Relaxed surfaces of ScVO4 (Cmcm)

Miller indices refer to the conventional cell with roughly a = 5.7 Å, b = 8.5 Å, c = 6.5 Å. A slab's termination, or an adsorbate's site, needn't be the most stable one. Unless it was free, the lattice is the bulk crystal's, which may come from another functional.

A (112) slab (32 O, 8 Sc and 8 V atoms), relaxed in r2SCAN with the first 22 atoms held:
48
Lattice="5.0832 0 0 -1.2691 11.4585 0 0 0 24.7182" pbc="T T F"
O 0.935 0.093 10.255
O 2.496 5.63 10.388
O 1.712 2.964 10.594
V 1.298 10.991 10.643
Sc 0 1.854 11.019
Sc 1.907 7.583 11.019
O 3.371 0.745 11.443
V 2.516 4.176 11.394
O 1.318 9.536 11.65
O 4.148 3.615 11.782
O 0.195 6.795 11.907
O 1.712 4.497 12.811
O 2.842 7.676 12.936
O 0.589 1.755 13.069
V -0.609 7.116 13.324
O 3.619 10.547 13.275
Sc 0 3.708 13.699
Sc 1.907 9.437 13.699
V 0.609 0.301 14.075
O 0.195 8.328 14.124
O -0.589 5.661 14.33
O 0.972 11.198 14.463
O -0.054 1.594 6.908
O 3.191 3.925 7.498
V 4.591 3.033 7.787
O 3.538 6.946 7.753
O -0.614 9.666 7.938
O 0.662 4.252 8.039
Sc 5.046 0.073 8.338
Sc 2.151 5.571 8.355
V -0.658 8.087 8.656
O 0.927 7.38 9.054
O 4.354 2.059 9.218
O 2.063 10.796 9.155
O 3.596 8.286 10.1
O 3.394 3.005 14.618
O 2.637 9.232 15.5
O 4.927 0.495 15.563
O 0.98 3.912 15.664
V 2.565 3.205 16.062
Sc -0.244 5.721 16.363
Sc 1.945 11.218 16.38
O 1.245 7.039 16.679
O 2.521 1.625 16.78
V 2.4 8.258 16.931
O 3.452 4.345 16.965
O 3.799 7.366 17.22
O 1.961 9.697 17.811

A (011) slab (32 O, 8 Sc and 8 V atoms), relaxed in r2SCAN with the first 16 atoms held:
48
Lattice="5.6824 0 0 0 10.6562 0 0 0 24.9579" pbc="T T F"
V 0 1.403 10.623
Sc 2.841 3.334 11.19
Sc 0 8.663 11.19
V 0 5.265 11.757
O 0 6.857 12.23
O 0 1.461 12.282
O 1.478 4.496 12.351
O 4.205 4.496 12.351
O 1.364 9.494 12.607
O 4.319 9.494 12.607
O 2.841 1.874 12.676
O 2.841 7.134 12.728
V 2.841 8.725 13.201
Sc 0 0 13.768
Sc 2.841 5.328 13.768
V 2.841 1.931 14.335
O 2.841 3.096 7.383
O 2.841 8.088 7.405
O 1.441 5.615 7.579
O 4.242 5.615 7.579
V 2.841 4.745 7.978
Sc 2.841 1.596 8.648
Sc 0 6.547 8.609
O 2.841 10.32 8.814
V 2.841 8.581 8.91
O 2.841 4.607 9.671
O 1.341 7.956 9.68
O 4.341 7.956 9.68
O 1.468 2.176 10.02
O 4.215 2.176 10.02
O 0 5.184 10.1
O 0 10.486 10.142
O 2.841 3.505 14.816
O 1.373 1.158 14.938
O 4.309 1.158 14.938
O 2.841 8.806 14.858
O 1.5 6.034 15.278
O 4.182 6.034 15.278
O 0 9.384 15.287
V 0 5.41 16.048
O 0 3.67 16.144
Sc 0 1.739 16.31
Sc 2.841 7.444 16.349
V 0 9.246 16.98
O 1.401 8.375 17.379
O 4.282 8.375 17.379
O 0 0.238 17.575
O 0 5.902 17.553

A (010) slab (48 O, 12 Sc and 12 V atoms), relaxed in r2SCAN:
72
Lattice="5.6824 0 0 0 13.0367 0 0 0 27.5451" pbc="T T F"
O 1.73 5.181 7.532
O 4.06 11.697 7.532
O 4.532 4.689 7.758
O 1.258 11.205 7.757
V 3.08 5.075 8.533
V 2.71 11.59 8.533
Sc 0.438 4.47 8.873
Sc 5.352 10.988 8.873
O 5.654 2.528 9.348
O 0.137 9.046 9.349
O 3.18 6.427 9.548
O 2.493 3.833 9.621
O 3.296 10.346 9.619
O 2.611 12.941 9.55
O 0.258 6.278 9.877
O 5.535 12.797 9.874
V 5.65 1.316 10.49
V 0.136 7.834 10.491
O 4.184 1.545 11.433
O 1.6 8.064 11.439
O 1.426 1.508 11.456
O 4.359 8.025 11.453
Sc 2.813 3.15 11.599
Sc 2.924 6.385 11.562
Sc 2.973 9.668 11.598
Sc 2.856 12.905 11.565
O 4.256 4.713 11.816
O 1.529 11.229 11.818
O 1.499 4.775 11.923
O 4.285 11.298 11.917
V 0.012 4.761 12.875
V 0.086 11.281 12.874
O 2.894 0.174 13.64
O 2.911 6.691 13.637
O 2.873 2.865 13.669
O 2.936 9.382 13.668
O 5.68 6.121 13.826
O 0.101 12.64 13.825
O 0.012 3.43 13.857
O 0.067 9.95 13.855
V 2.878 1.505 14.62
V 2.891 8.022 14.618
O 1.398 1.492 15.583
O 1.399 8.012 15.563
O 4.323 1.481 15.671
O 4.325 7.996 15.683
Sc 0.031 3.129 15.935
Sc 0.015 6.41 15.893
Sc 0.034 9.646 15.933
Sc 0.012 12.927 15.892
O 4.304 4.767 16.032
O 4.305 11.283 16.014
O 1.384 4.806 16.06
O 1.386 11.323 16.065
V 2.848 4.568 17.002
V 2.854 11.083 16.995
O 2.684 3.011 17.61
O 2.687 9.526 17.603
O 0.376 0.569 17.864
O 5.435 3.174 17.945
O 0.382 7.107 17.861
O 5.434 9.71 17.945
O 2.889 5.776 18.149
O 2.901 12.294 18.139
Sc 2.456 1.204 18.607
Sc 2.459 7.727 18.613
V 5.497 1.814 18.956
V 5.502 8.35 18.954
O 4.038 1.438 19.724
O 4.045 7.967 19.724
O 1.166 1.899 19.957
O 1.17 8.434 19.956

A (111) slab (48 O, 12 Sc and 12 V atoms), relaxed in r2SCAN:
72
Lattice="8.2661 0 0 -2.3455 9.8921 0 0 0 26.356" pbc="T T F"
O 3.482 8.713 7.417
O 5.075 3.605 7.535
O 7.698 1.562 8.328
O 2.548 4.224 8.386
Sc 5.111 9.495 8.365
O 5.629 7.424 8.513
O 1.071 9.264 8.586
V 4.136 3.668 8.812
V 2.571 8.553 8.812
O -0.361 4.193 9.246
Sc 1.331 5.321 9.485
O -0.092 6.852 9.532
O 2.683 6.94 9.482
O 4.107 1.986 9.595
V -0.276 2.59 9.666
O -1.49 9.353 9.654
Sc 2.491 0.754 9.782
V -1.564 7.584 9.769
O 3.616 9.567 9.806
O 4.769 4.779 9.978
O 1.305 2.346 10.182
O 7.004 2.23 11.109
Sc 3.997 6.153 11.116
Sc 5.199 1.243 11.164
O 5.896 7.168 11.274
O 2.135 5.099 11.382
O 3.382 0.129 11.484
O 3.149 7.805 12.195
O 4.315 2.724 12.328
O 0.798 0.443 12.432
O -0.424 5.318 12.426
V 1.135 4.879 12.821
V -0.045 9.785 12.893
O 6.132 0.495 12.963
O 4.85 5.391 12.968
Sc 7.746 1.906 13.119
Sc 6.502 6.696 13.237
O 1.132 3.211 13.388
O -0.151 8.107 13.393
V 4.847 3.723 13.535
V 3.681 8.709 13.463
O 6.406 3.284 13.93
O 5.183 8.16 13.924
O 1.666 5.878 14.028
O 2.832 0.798 14.161
O 2.6 8.473 14.872
O 3.846 3.503 14.974
O 0.085 1.434 15.082
Sc 1.985 2.449 15.24
O -1.023 6.373 15.247
Sc 0.782 7.359 15.192
O 4.677 6.256 16.174
O 1.212 3.823 16.378
O 0.02 8.927 16.55
V 7.546 1.018 16.587
Sc 3.491 7.849 16.574
V 6.257 6.012 16.69
O 5.126 9.141 16.702
O 6.073 1.75 16.824
O 1.875 6.616 16.761
O 3.299 1.662 16.874
Sc 4.651 3.281 16.871
O 6.342 4.41 17.11
V 3.411 0.05 17.544
V 1.846 4.935 17.544
O 0.353 1.178 17.843
O 2.565 9.231 17.77
O 3.434 4.378 17.97
O 6.549 7.04 18.028
Sc -1.475 8.999 17.991
O 0.906 4.997 18.821
O 0.154 9.781 18.939

A (112) slab (64 O, 16 Sc and 16 V atoms), relaxed in r2SCAN:
96
Lattice="10.1664 0 0 -1.2691 11.4585 0 0 0 26.5253" pbc="T T F"
O 3.797 9.36 7.944
O 8.881 9.36 7.943
O 3.182 0.136 8.456
O 8.265 0.135 8.455
O 3.542 3.225 8.533
O 8.625 3.226 8.533
O -0.61 5.954 8.821
O 4.474 5.953 8.821
V 3.336 10.775 8.842
V 8.42 10.775 8.841
O 0.647 0.573 8.989
O 5.731 0.573 8.989
Sc 2.207 1.787 9.204
Sc 7.291 1.787 9.204
Sc 3.815 7.832 9.276
Sc 8.899 7.833 9.275
V 4.427 4.34 9.455
V 9.51 4.34 9.455
O 0.936 3.604 9.841
O 6.019 3.604 9.841
O 1.998 7.247 9.908
O 7.081 7.248 9.907
O 3.14 9.907 10.324
O 8.224 9.905 10.323
O 3.594 4.485 10.898
O 8.677 4.484 10.898
O 2.531 1.781 11.231
O 7.614 1.781 11.23
O -0.379 7.89 11.171
O 4.704 7.891 11.171
V 1.254 7.301 11.42
V 6.337 7.301 11.419
Sc 1.854 3.769 11.714
Sc 6.937 3.769 11.714
O 0.426 10.618 11.733
O 5.509 10.618 11.733
Sc 3.774 9.567 12.2
Sc 8.856 9.567 12.199
O 1.305 5.764 12.259
O 6.388 5.763 12.259
V 2.529 0.423 12.404
V 7.613 0.423 12.404
O 2.04 8.363 12.42
O 7.123 8.363 12.418
O 0.19 2.996 12.752
O 5.273 2.996 12.753
O 2.869 11.346 12.888
O 7.952 11.345 12.888
O 2.852 3.988 13.638
O 7.936 3.988 13.637
O 1.717 0.879 13.773
O 6.8 0.88 13.773
V 4.461 3.452 14.121
V 9.544 3.452 14.121
O 3.681 6.971 14.107
O 8.765 6.97 14.106
Sc 1.948 5.767 14.326
Sc 7.031 5.767 14.326
O -0.667 9.57 14.266
O 4.416 9.57 14.266
Sc 0.053 0.106 14.811
Sc 5.137 0.107 14.811
O 0.212 4.715 14.792
O 5.295 4.716 14.792
V -0.616 8.033 15.106
V 4.467 8.033 15.106
O 4.459 2.094 15.296
O 9.543 2.094 15.295
O 1.017 7.443 15.354
O 6.1 7.443 15.354
O 2.128 10.85 15.627
O 7.211 10.849 15.627
O 2.58 5.429 16.203
O 7.664 5.427 16.201
O 3.723 8.086 16.618
O 8.806 8.086 16.618
O 0.971 0.271 16.685
O 6.054 0.271 16.685
V 1.295 10.994 17.071
V 6.377 10.994 17.07
Sc 1.905 7.501 17.25
Sc 6.989 7.502 17.249
Sc 4.783 2.089 17.322
Sc 9.867 2.088 17.321
O 1.26 3.302 17.536
O 6.343 3.302 17.536
V 2.385 4.559 17.684
V 7.468 4.559 17.683
O 1.248 9.38 17.704
O 6.33 9.38 17.704
O 3.448 0.65 17.992
O 8.532 0.65 17.992
O 3.808 3.74 18.07
O 8.891 3.739 18.069
O 1.923 5.973 18.582
O 7.007 5.974 18.581
